Relaxed structures: Cd0.125Zn0.875O/ZnO on GaN(0001)

Each layer is strained to the substrate's lattice, and an alloy is one quasirandom cell.

A superlattice of the two layers (Cd3O48Zn45), relaxed in r2SCAN:
96
Lattice="6.364 0 0 -3.182 5.5114 0 0 0 32.1801" pbc="T T T"
O 0 1.732 0.633
O -1.688 4.65 0.625
O 1.688 4.65 0.625
O 3.182 1.832 0.713
Zn 1.586 0.916 1.397
Zn 4.778 0.916 1.397
Zn 3.182 3.675 1.388
Cd 0 3.684 1.527
O 1.586 0.903 3.377
O 4.779 0.903 3.377
O 3.182 3.669 3.364
O 0 3.661 3.672
Zn 3.182 1.831 4.069
Zn 0 1.775 4.161
Zn -1.64 4.602 4.153
Zn 1.64 4.602 4.153
O 3.182 1.845 6.033
O 0 1.814 6.123
O -1.621 4.592 6.107
O 1.621 4.592 6.107
Zn 0 3.68 6.735
Zn 1.617 0.92 6.78
Zn 4.748 0.92 6.78
Zn 3.182 3.647 6.824
O 1.701 0.888 8.718
O 4.664 0.888 8.718
O 0 3.79 8.695
O 3.182 3.654 8.792
Zn -1.595 4.604 9.443
Zn 1.595 4.604 9.443
Zn 3.182 1.836 9.538
Cd 0 1.845 9.611
O -1.696 4.681 11.405
O 1.696 4.681 11.405
O 3.182 1.843 11.528
O 0 1.774 11.748
Zn 3.182 3.694 12.195
Zn 1.624 0.909 12.293
Zn 4.74 0.909 12.293
Cd 0 3.806 12.401
O 3.182 3.667 14.191
O 1.607 0.887 14.265
O 4.757 0.887 14.265
O 0 3.659 14.54
Zn 0 1.766 14.99
Zn 3.182 1.84 14.956
Zn -1.643 4.587 15.024
Zn 1.643 4.587 15.024
O 3.182 1.838 16.922
O 0 1.812 16.955
O -1.61 4.594 16.975
O 1.61 4.594 16.975
Zn 0 3.665 17.605
Zn 1.598 0.921 17.651
Zn 4.766 0.921 17.651
Zn 3.182 3.658 17.67
O 1.595 0.92 19.608
O 4.769 0.92 19.608
O 0 3.672 19.578
O 3.182 3.67 19.62
Zn 0 1.842 20.288
Zn 3.182 1.835 20.307
Zn -1.583 4.591 20.289
Zn 1.583 4.591 20.289
O 0 1.84 22.248
O -1.589 4.593 22.249
O 1.589 4.593 22.249
O 3.182 1.837 22.261
Zn 1.588 0.918 22.94
Zn 4.776 0.918 22.94
Zn 0 3.675 22.942
Zn 3.182 3.678 22.938
O 1.589 0.918 24.897
O 4.775 0.918 24.897
O 0 3.675 24.899
O 3.182 3.677 24.896
Zn 0 1.838 25.588
Zn 3.182 1.838 25.577
Zn -1.591 4.593 25.588
Zn 1.591 4.593 25.588
O 0 1.839 27.547
O 3.182 1.838 27.532
O -1.591 4.593 27.547
O 1.59 4.593 27.547
Zn 1.595 0.922 28.228
Zn 4.769 0.922 28.228
Zn 0 3.675 28.239
Zn 3.182 3.67 28.229
O 1.603 0.927 30.184
O 4.761 0.927 30.184
O 0 3.676 30.202
O 3.182 3.659 30.186
Zn 0 1.826 30.87
Zn 3.182 1.835 30.916
Zn -1.6 4.599 30.863
Zn 1.6 4.599 30.863
